Relaxed surfaces of ZnPd2Ag4 (I4/mmm)

Miller indices refer to the conventional cell with roughly a = 2.9 Å, c = 26.0 Å. A slab's termination, or an adsorbate's site, needn't be the most stable one. Unless it was free, the lattice is the bulk crystal's, which may come from another functional.

A (001) slab (4 Ag, 2 Pd and 1 Zn atoms), relaxed in r2SCAN with the first 4 atoms held:
7
Lattice="2.9215 0 0 0 2.9215 0 0 0 25.47" pbc="T T F"
Ag 0 0 6.001
Pd 1.461 1.461 7.91
Zn 0 0 9.463
Pd 1.461 1.461 11.027
Ag 0 0 12.981
Ag 1.461 1.461 15.008
Ag 0 0 16.995

A (001) slab with H added as an adsorbate (20 Ag, 1 H, 10 Pd and 5 Zn atoms), relaxed in r2SCAN with the first 15 atoms held:
36
Lattice="2.9215 5.843 0 -5.843 2.9215 0 0 0 25.47" pbc="T T F"
Ag 0 0 5.976
Ag -2.922 2.922 5.976
Ag 0 2.922 5.976
Ag -2.922 5.843 5.976
Ag 0 5.843 5.976
Ag -1.461 1.461 7.965
Ag -4.382 4.382 7.965
Ag -1.461 4.382 7.965
Ag 1.461 4.382 7.965
Ag -1.461 7.304 7.965
Ag 0 0 9.994
Ag -2.922 2.922 9.994
Ag 0 2.922 9.994
Ag -2.922 5.843 9.994
Ag 0 5.843 9.994
Pd -1.46 1.461 11.98
Pd -4.382 4.382 11.957
Pd -1.46 4.382 11.956
Pd 1.46 4.382 11.956
Pd -1.461 7.304 11.956
Zn -0.003 0.005 13.514
Zn -2.918 2.915 13.515
Zn -0.006 2.919 13.516
Zn -2.922 5.844 13.504
Zn 0.005 5.846 13.514
Pd -1.46 1.46 15.138
Pd -4.371 4.38 15.063
Pd -1.458 4.394 15.063
Pd 1.457 4.372 15.064
Pd -1.471 7.307 15.063
H -1.453 1.436 16.94
Ag -2.953 2.969 17.001
Ag 0.046 2.956 17
Ag -2.922 5.842 16.996
Ag -0.05 5.811 17.002
Ag -2.886 8.716 17.002

A (001) slab with H added as an adsorbate (20 Ag, 1 H, 10 Pd and 5 Zn atoms), relaxed in r2SCAN with the first 20 atoms held:
36
Lattice="2.9215 5.843 0 -5.843 2.9215 0 0 0 25.47" pbc="T T F"
Ag 0 0 6.001
Ag -2.922 2.922 6.001
Ag 0 2.922 6.001
Ag -2.922 5.843 6.001
Ag 0 5.843 6.001
Pd -1.461 1.461 7.91
Pd -4.382 4.382 7.91
Pd -1.461 4.382 7.91
Pd 1.461 4.382 7.91
Pd -1.461 7.304 7.91
Zn 0 0 9.463
Zn -2.922 2.922 9.463
Zn 0 2.922 9.463
Zn -2.922 5.843 9.463
Zn 0 5.843 9.463
Pd -1.461 1.461 11.027
Pd -4.382 4.382 11.027
Pd -1.461 4.382 11.027
Pd 1.461 4.382 11.027
Pd -1.461 7.304 11.027
Ag -2.921 2.93 12.999
Ag 0.006 2.92 12.999
Ag -2.923 5.843 12.993
Ag -0.01 5.845 13
Ag 2.918 5.836 12.999
Ag -1.463 1.462 14.959
Ag -4.364 4.368 15.036
Ag -1.448 4.404 15.038
Ag 1.442 4.36 15.036
Ag -1.486 7.321 15.038
Ag -0.009 0.015 17.039
Ag -2.921 2.908 17.037
Ag -0.018 2.917 17.037
Ag -2.924 5.843 17.013
Ag 0.01 5.85 17.04
H -1.465 1.43 17.512

A (001) slab with H added as an adsorbate (20 Ag, 1 H, 10 Pd and 5 Zn atoms), relaxed in r2SCAN with the first 20 atoms held:
36
Lattice="2.9215 5.843 0 -5.843 2.9215 0 0 0 25.47" pbc="T T F"
Ag 0 0 6.001
Ag -2.922 2.922 6.001
Ag 0 2.922 6.001
Ag -2.922 5.843 6.001
Ag 0 5.843 6.001
Pd -1.461 1.461 7.91
Pd -4.382 4.382 7.91
Pd -1.461 4.382 7.91
Pd 1.461 4.382 7.91
Pd -1.461 7.304 7.91
Zn 0 0 9.463
Zn -2.922 2.922 9.463
Zn 0 2.922 9.463
Zn -2.922 5.843 9.463
Zn 0 5.843 9.463
Pd -1.461 1.461 11.027
Pd -4.382 4.382 11.027
Pd -1.461 4.382 11.027
Pd 1.461 4.382 11.027
Pd -1.461 7.304 11.027
Ag 0 0 13.007
Ag -2.918 2.926 12.99
Ag -0.004 2.925 12.99
Ag -2.917 5.839 12.99
Ag -0.004 5.839 12.99
Ag -1.462 1.454 15.015
Ag -4.389 4.383 15.015
Ag -1.461 4.382 15.045
Ag 1.468 4.381 15.015
Ag -1.46 7.311 15.015
Ag -2.931 2.928 17.009
Ag -0.007 2.912 17.009
Ag 0.01 5.836 17.009
Ag -2.915 5.853 17.009
Ag 0 0 17.055
H 0 0 18.713

A (001) slab with S added as an adsorbate (20 Ag, 10 Pd, 1 S and 5 Zn atoms), relaxed in r2SCAN with the first 20 atoms held:
36
Lattice="2.9215 5.843 0 -5.843 2.9215 0 0 0 25.47" pbc="T T F"
Ag 0 0 6.001
Ag -2.922 2.922 6.001
Ag 0 2.922 6.001
Ag -2.922 5.843 6.001
Ag 0 5.843 6.001
Pd -1.461 1.461 7.91
Pd -4.382 4.382 7.91
Pd -1.461 4.382 7.91
Pd 1.461 4.382 7.91
Pd -1.461 7.304 7.91
Zn 0 0 9.463
Zn -2.922 2.922 9.463
Zn 0 2.922 9.463
Zn -2.922 5.843 9.463
Zn 0 5.843 9.463
Pd -1.461 1.461 11.027
Pd -4.382 4.382 11.027
Pd -1.461 4.382 11.027
Pd 1.461 4.382 11.027
Pd -1.461 7.304 11.027
Ag -2.919 2.931 12.994
Ag 0.009 2.919 12.994
Ag -2.922 5.843 12.99
Ag -0.009 5.846 12.994
Ag -2.924 8.755 12.994
Ag -1.461 1.461 14.968
Ag -4.379 4.355 15.027
Ag -1.434 4.385 15.027
Ag 1.434 4.379 15.027
Ag -1.464 7.331 15.027
Ag -2.922 5.843 16.949
Ag 0.046 2.948 17.052
Ag -2.948 2.967 17.052
Ag -0.046 5.817 17.052
Ag -2.895 8.719 17.052
S -1.461 1.461 18.419

A (001) slab with S added as an adsorbate (20 Ag, 10 Pd, 1 S and 5 Zn atoms), relaxed in r2SCAN with the first 15 atoms held:
36
Lattice="2.9215 5.843 0 -5.843 2.9215 0 0 0 25.47" pbc="T T F"
Ag 0 0 5.976
Ag -2.922 2.922 5.976
Ag 0 2.922 5.976
Ag -2.922 5.843 5.976
Ag 0 5.843 5.976
Ag -1.461 1.461 7.965
Ag -4.382 4.382 7.965
Ag -1.461 4.382 7.965
Ag 1.461 4.382 7.965
Ag -1.461 7.304 7.965
Ag 0 0 9.994
Ag -2.922 2.922 9.994
Ag 0 2.922 9.994
Ag -2.922 5.843 9.994
Ag 0 5.843 9.994
Pd -1.461 1.461 11.969
Pd -4.383 4.387 11.96
Pd -1.465 4.382 11.96
Pd 1.465 4.383 11.96
Pd -1.46 7.299 11.96
Zn -5.838 2.923 13.527
Zn -2.927 2.92 13.527
Zn -0.002 2.927 13.527
Zn -2.922 5.843 13.535
Zn 0.002 5.838 13.527
Pd -1.461 1.461 15.059
Pd -4.37 4.363 15.09
Pd -1.442 4.394 15.09
Pd 1.442 4.37 15.09
Pd -1.473 7.323 15.09
Ag 0.039 2.945 17.049
Ag -2.945 2.961 17.049
Ag -2.922 5.843 16.979
Ag -0.039 5.82 17.049
Ag -2.898 8.726 17.049
S -1.461 1.461 18.403
